Relaxed structures: In0.875Ga0.125As/Al0.6875Ga0.3125As0.5Sb0.5 on InP(001)

Each layer is strained to the substrate's lattice, and an alloy is one quasirandom cell.

A superlattice of the two layers (Al18As38Ga9In21Sb10), relaxed in r2SCAN:
96
Lattice="8.3226 0 0 0 8.3226 0 0 0 36.3095" pbc="T T T"
Ga 4.16 4.148 0.639
In 4.18 0.012 0.668
In 8.299 0.077 0.738
In 0.006 4.078 0.702
As 6.131 4.141 2.144
As 2.196 4.132 2.16
As 2.097 0.029 2.256
As 6.22 0.021 2.286
In 2.121 2.102 3.85
In 6.203 2.117 3.824
In 2.096 6.22 3.767
In 6.224 6.207 3.774
As 8.32 6.227 5.344
As 8.304 2.094 5.393
As 4.16 6.237 5.371
As 4.181 2.086 5.461
In 4.185 4.195 6.994
In 8.296 4.183 6.972
In 4.184 8.288 6.99
In 8.294 8.299 6.972
As 2.075 4.165 8.511
As 2.084 8.322 8.534
As 6.245 4.261 8.612
As 6.231 8.22 8.634
In 2.104 2.1 10.097
In 6.224 2.094 10.103
In 2.099 6.226 10.099
Ga 6.227 6.223 10.106
As 8.229 6.237 11.538
As 0.006 2.08 11.637
As 4.254 6.15 11.628
As 4.161 2.18 11.724
Ga 4.186 4.186 13.162
In 8.306 4.189 13.168
In 4.167 8.302 13.161
In 8.316 8.291 13.158
As 2.181 4.196 14.629
As 6.147 4.175 14.667
As 2.077 8.298 14.734
As 6.244 8.315 14.725
In 2.09 2.114 16.249
In 6.237 2.087 16.258
In 2.104 6.216 16.315
In 6.219 6.243 16.29
As 4.171 2.071 17.859
As 8.317 2.089 17.865
As 8.307 6.241 17.885
As 4.176 6.252 17.926
Al 8.318 0.005 19.248
Al 4.247 4.136 19.205
Al 8.229 4.162 19.22
Al 4.169 0.026 19.253
As 2.091 0.029 20.632
As 6.235 0.018 20.631
Sb 2.086 4.149 20.711
As 6.228 4.139 20.666
Ga 6.18 6.254 22.01
Al 6.234 2.062 22.069
Al 2.18 6.384 22.106
Al 2.081 1.956 22.18
As 4.191 2.043 23.498
As 8.285 2.022 23.5
As 4.206 6.284 23.502
Sb 8.301 6.277 23.564
Ga 4.167 4.161 24.844
Ga 4.251 0.007 24.944
Al 8.317 4.014 24.94
Ga 8.211 0.111 25.066
Sb 2.108 0.036 26.498
As 6.192 0.054 26.473
Sb 2.116 4.115 26.493
Sb 6.207 4.128 26.491
Al 6.236 6.379 27.895
Al 6.129 1.963 28.028
Ga 2.076 6.24 28.025
Al 2.215 2.073 28.165
As 4.219 2.025 29.585
Sb 8.288 2.033 29.579
Sb 4.197 6.276 29.554
Sb 8.277 6.295 29.57
Al 4.286 4.046 30.986
Al 4.171 0.096 31.126
Al 8.178 4.165 31.109
Al 0.002 0.004 31.271
Sb 2.113 4.134 32.485
As 2.146 0.048 32.582
As 6.186 0.029 32.587
As 6.187 4.124 32.552
Ga 6.108 6.226 33.916
Al 6.213 2.089 34.012
Al 2.237 6.321 33.956
Al 2.101 2.024 34.077
As 8.304 2.061 35.349
Sb 8.317 6.254 35.326
As 4.174 2.16 35.449
As 4.175 6.166 35.462
